Relaxed structures from a DFT study of the etch step *AlBr + *Br → AlBr2(g) (the Al is an adatom, and takes Br from the terrace) on NiAl(110) with 1.1 Br per nm² on its terrace

They can include metastable forms and reference structures, such as a clean host or a free molecule. Learned potentials proposed many of the starting structures, and made any amorphous part.

A slab (Al33Br2Ni32), relaxed in r2SCAN+rVV10 with the first 32 atoms held:
67
Lattice="11.4299 0 0 -5.7149 8.0822 0 0 0 22.5" pbc="T T F"
Al 1.429 0 6
Al 4.286 0 6
Al 7.144 0 6
Al 10.001 0 6
Ni 0 2.021 6
Ni 2.857 2.021 6
Ni 5.715 2.021 6
Ni 8.572 2.021 6
Al -1.429 4.041 6
Al 1.429 4.041 6
Al 4.286 4.041 6
Al 7.144 4.041 6
Ni -2.857 6.062 6
Ni 0 6.062 6
Ni 2.857 6.062 6
Ni 5.715 6.062 6
Ni 0 0 8.021
Ni 2.857 0 8.021
Ni 5.715 0 8.021
Ni 8.572 0 8.021
Al -1.429 2.021 8.021
Al 1.429 2.021 8.021
Al 4.286 2.021 8.021
Al 7.144 2.021 8.021
Ni -2.857 4.041 8.021
Ni 0 4.041 8.021
Ni 2.858 4.041 8.021
Ni 5.715 4.041 8.021
Al -4.286 6.062 8.021
Al -1.429 6.062 8.021
Al 1.429 6.062 8.021
Al 4.286 6.062 8.021
Al 10.006 -0.001 10.023
Ni 0.018 2.023 10.024
Ni 2.855 2.02 10.024
Ni 5.696 2.032 10.013
Al 1.44 4.035 10.019
Al 4.273 4.038 10.018
Ni 0.012 6.05 10.008
Ni 2.852 6.043 10.014
Ni 5.709 6.041 10.012
Al -4.28 8.067 10.019
Al -1.433 8.064 10.026
Al 1.419 8.08 10.009
Ni 8.57 2.018 10.082
Al -1.435 4.029 10.062
Al 7.153 4.03 10.063
Ni -2.862 6.033 10.053
Ni 0.032 0.016 11.925
Ni 8.537 0.012 11.893
Ni 0.067 4.039 11.917
Ni -2.878 8.043 11.935
Ni 0.024 8.056 11.926
Ni 2.867 4.035 12.003
Ni 5.648 4.042 11.973
Ni -2.858 4.074 12.024
Al 4.282 1.926 12.088
Al -1.387 1.986 12.134
Al 7.09 2.009 12.142
Al -1.397 6.073 12.11
Al 4.28 6.149 12.077
Al 7.101 6.062 12.142
Al 1.457 2.009 12.16
Al 1.448 6.062 12.153
Al 4.286 4.047 13.86
Br 8.767 2.851 14.187
Br 4.328 4.029 16.099

A slab (Al33Br2Ni32), relaxed in r2SCAN+rVV10 with the first 32 atoms held:
67
Lattice="11.4299 0 0 -5.7149 8.0822 0 0 0 22.5" pbc="T T F"
Al 1.429 0 6
Al 4.286 0 6
Al 7.144 0 6
Al 10.001 0 6
Ni 0 2.021 6
Ni 2.857 2.021 6
Ni 5.715 2.021 6
Ni 8.572 2.021 6
Al -1.429 4.041 6
Al 1.429 4.041 6
Al 4.286 4.041 6
Al 7.144 4.041 6
Ni -2.857 6.062 6
Ni 0 6.062 6
Ni 2.857 6.062 6
Ni 5.715 6.062 6
Ni 0 0 8.021
Ni 2.857 0 8.021
Ni 5.715 0 8.021
Ni 8.572 0 8.021
Al -1.429 2.021 8.021
Al 1.429 2.021 8.021
Al 4.286 2.021 8.021
Al 7.144 2.021 8.021
Ni -2.857 4.041 8.021
Ni 0 4.041 8.021
Ni 2.858 4.041 8.021
Ni 5.715 4.041 8.021
Al -4.286 6.062 8.021
Al -1.429 6.062 8.021
Al 1.429 6.062 8.021
Al 4.286 6.062 8.021
Al 1.423 0.002 10.017
Al 4.284 0.017 10.017
Al 7.15 0.013 10.019
Al 9.997 0.005 10.015
Ni 0.006 2.046 10.028
Ni 2.85 2.041 10.029
Ni 5.711 2.024 10.01
Ni 8.575 2.053 10.035
Al 4.297 4.043 10.012
Ni -2.848 6.055 10.049
Ni 2.859 6.053 10.018
Ni 5.702 6.068 10
Al 1.415 4.05 10.053
Al 7.139 4.049 10.053
Al -1.414 4.054 10.082
Ni -0.001 6.056 10.056
Ni 5.714 0.039 11.925
Ni 8.581 0.037 11.93
Ni 5.672 4.052 11.947
Ni -2.864 8.077 11.919
Ni 5.697 8.068 11.929
Ni 8.518 4.022 11.99
Ni 2.907 4.059 11.961
Al 1.435 1.943 12.098
Al 4.274 2.016 12.145
Al 7.113 2.03 12.131
Al 10.014 1.97 12.059
Al 4.277 6.088 12.141
Al 7.098 6.076 12.096
Al -1.423 6.167 12.103
Al 1.462 6.162 12.084
Ni 0.125 4.037 12.152
Al 1.826 4.017 13.913
Br -1.538 4.533 14.044
Br 1.778 4.048 16.152

A slab (Al33Br2Ni32), relaxed in r2SCAN+rVV10 with the first 32 atoms held:
67
Lattice="11.4299 0 0 -5.7149 8.0822 0 0 0 22.5" pbc="T T F"
Al 1.429 0 6
Al 4.286 0 6
Al 7.144 0 6
Al 10.001 0 6
Ni 0 2.021 6
Ni 2.857 2.021 6
Ni 5.715 2.021 6
Ni 8.572 2.021 6
Al -1.429 4.041 6
Al 1.429 4.041 6
Al 4.286 4.041 6
Al 7.144 4.041 6
Ni -2.857 6.062 6
Ni 0 6.062 6
Ni 2.857 6.062 6
Ni 5.715 6.062 6
Ni 0 0 8.021
Ni 2.857 0 8.021
Ni 5.715 0 8.021
Ni 8.572 0 8.021
Al -1.429 2.021 8.021
Al 1.429 2.021 8.021
Al 4.286 2.021 8.021
Al 7.144 2.021 8.021
Ni -2.857 4.041 8.021
Ni 0 4.041 8.021
Ni 2.858 4.041 8.021
Ni 5.715 4.041 8.021
Al -4.286 6.062 8.021
Al -1.429 6.062 8.021
Al 1.429 6.062 8.021
Al 4.286 6.062 8.021
Ni 0.001 2.007 10.036
Ni 2.856 2.03 10.024
Ni 5.712 2.022 10.018
Ni 8.576 2.003 10.036
Al -1.427 4.037 10.034
Al 1.421 4.033 10.022
Al 4.287 4.023 10.033
Al 7.151 4.032 10.026
Ni -2.845 6.048 10.009
Ni -0.008 6.044 10.012
Al -4.288 8.066 10.047
Al -1.429 8.08 10.02
Al 1.431 8.081 10.047
Al 4.285 8.067 10.027
Ni 2.865 6.049 10.056
Ni 5.703 6.053 10.053
Ni 5.673 0.015 11.935
Ni 5.737 4.019 11.937
Ni 8.564 4.034 11.947
Ni -2.816 8.045 11.934
Ni 8.583 0.04 11.978
Ni 0.026 4.034 12.016
Ni 2.822 4.018 11.997
Al 1.393 6.127 12.049
Ni 5.702 8.064 11.972
Al 1.446 1.93 12.08
Al 7.125 2.02 12.135
Al -1.416 2.092 12.073
Al 4.275 5.94 12.127
Al -4.251 6.034 12.106
Al -1.417 6.044 12.15
Al 4.274 2.017 12.152
Al 1.446 4.044 13.871
Br 4.277 7.623 14.025
Br 1.471 4.103 16.111

A slab (Al33Br2Ni32), relaxed in r2SCAN+rVV10 with the first 32 atoms held:
67
Lattice="11.4299 0 0 -5.7149 8.0822 0 0 0 22.5" pbc="T T F"
Al 1.429 0 6
Al 4.286 0 6
Al 7.144 0 6
Al 10.001 0 6
Ni 0 2.021 6
Ni 2.857 2.021 6
Ni 5.715 2.021 6
Ni 8.572 2.021 6
Al -1.429 4.041 6
Al 1.429 4.041 6
Al 4.286 4.041 6
Al 7.144 4.041 6
Ni -2.857 6.062 6
Ni 0 6.062 6
Ni 2.857 6.062 6
Ni 5.715 6.062 6
Ni 0 0 8.021
Ni 2.857 0 8.021
Ni 5.715 0 8.021
Ni 8.572 0 8.021
Al -1.429 2.021 8.021
Al 1.429 2.021 8.021
Al 4.286 2.021 8.021
Al 7.144 2.021 8.021
Ni -2.857 4.041 8.021
Ni 0 4.041 8.021
Ni 2.858 4.041 8.021
Ni 5.715 4.041 8.021
Al -4.286 6.062 8.021
Al -1.429 6.062 8.021
Al 1.429 6.062 8.021
Al 4.286 6.062 8.021
Al 1.429 0 10.017
Al 7.144 0 10.017
Al 10.001 0.014 10.036
Ni 0.008 2.028 10.013
Ni 2.865 2.03 10.027
Ni 5.708 2.03 10.028
Ni 8.564 2.028 10.012
Al -1.429 4.041 10.046
Al 1.433 4.041 10.049
Al 4.286 4.041 10.007
Al 7.14 4.041 10.049
Ni -2.865 6.054 10.013
Ni 0.008 6.054 10.013
Ni 2.865 6.052 10.029
Ni 5.707 6.052 10.029
Al -1.428 8.068 10.036
Ni 0.03 0.023 11.924
Ni 8.542 0.023 11.924
Ni -2.887 8.058 11.924
Ni 0.03 8.059 11.924
Ni 0.002 4.04 11.951
Ni 2.933 4.04 11.979
Ni 5.64 4.04 11.979
Ni 8.57 4.041 11.951
Al 4.286 1.93 12.128
Al -1.429 2.023 12.13
Al 1.442 2.036 12.14
Al 7.131 2.036 12.14
Al 1.441 6.045 12.139
Al 7.131 6.045 12.139
Al -1.429 6.059 12.131
Al 4.286 6.152 12.135
Al 4.288 4.039 13.993
Br 4.288 2.143 15.3
Br 4.286 5.973 15.254

A slab (Al33Br2Ni32), relaxed in r2SCAN+rVV10 with the first 32 atoms held:
67
Lattice="11.4299 0 0 -5.7149 8.0822 0 0 0 22.5" pbc="T T F"
Al 1.429 0 6
Al 4.286 0 6
Al 7.144 0 6
Al 10.001 0 6
Ni 0 2.021 6
Ni 2.857 2.021 6
Ni 5.715 2.021 6
Ni 8.572 2.021 6
Al -1.429 4.041 6
Al 1.429 4.041 6
Al 4.286 4.041 6
Al 7.144 4.041 6
Ni -2.857 6.062 6
Ni 0 6.062 6
Ni 2.857 6.062 6
Ni 5.715 6.062 6
Ni 0 0 8.021
Ni 2.857 0 8.021
Ni 5.715 0 8.021
Ni 8.572 0 8.021
Al -1.429 2.021 8.021
Al 1.429 2.021 8.021
Al 4.286 2.021 8.021
Al 7.144 2.021 8.021
Ni -2.857 4.041 8.021
Ni 0 4.041 8.021
Ni 2.858 4.041 8.021
Ni 5.715 4.041 8.021
Al -4.286 6.062 8.021
Al -1.429 6.062 8.021
Al 1.429 6.062 8.021
Al 4.286 6.062 8.021
Al 1.432 0.005 10.027
Al 4.282 0.002 10.031
Ni -0.007 2.017 10.015
Ni 2.854 2.045 10.013
Ni 5.719 2.023 10.037
Ni 8.577 2.023 10.004
Al -1.428 4.041 10.028
Al 1.417 4.041 10.033
Ni 2.853 6.037 10.014
Ni -2.852 6.059 10.004
Ni -0.006 6.065 10.015
Ni 5.718 6.059 10.036
Al 1.432 8.077 10.026
Al 4.282 8.08 10.031
Al 4.316 4.041 10.053
Al 7.129 4.041 10.076
Ni 0.009 0.001 11.94
Ni 5.725 -0.001 11.94
Ni 8.562 0.012 11.934
Ni -2.822 4.041 11.937
Ni -0.016 4.041 11.939
Ni -2.867 8.069 11.933
Ni 2.865 4.041 11.972
Al -1.425 2.015 12.147
Al 1.429 2.015 12.129
Al 4.256 1.968 12.081
Al 7.172 2.005 12.106
Ni 5.714 4.04 12.09
Al -4.259 6.076 12.106
Al -1.425 6.067 12.146
Al 1.429 6.066 12.13
Al 4.256 6.114 12.081
Al 3.441 4.045 14.144
Br 5.691 4.03 14.833
Br 2.104 4.063 15.962
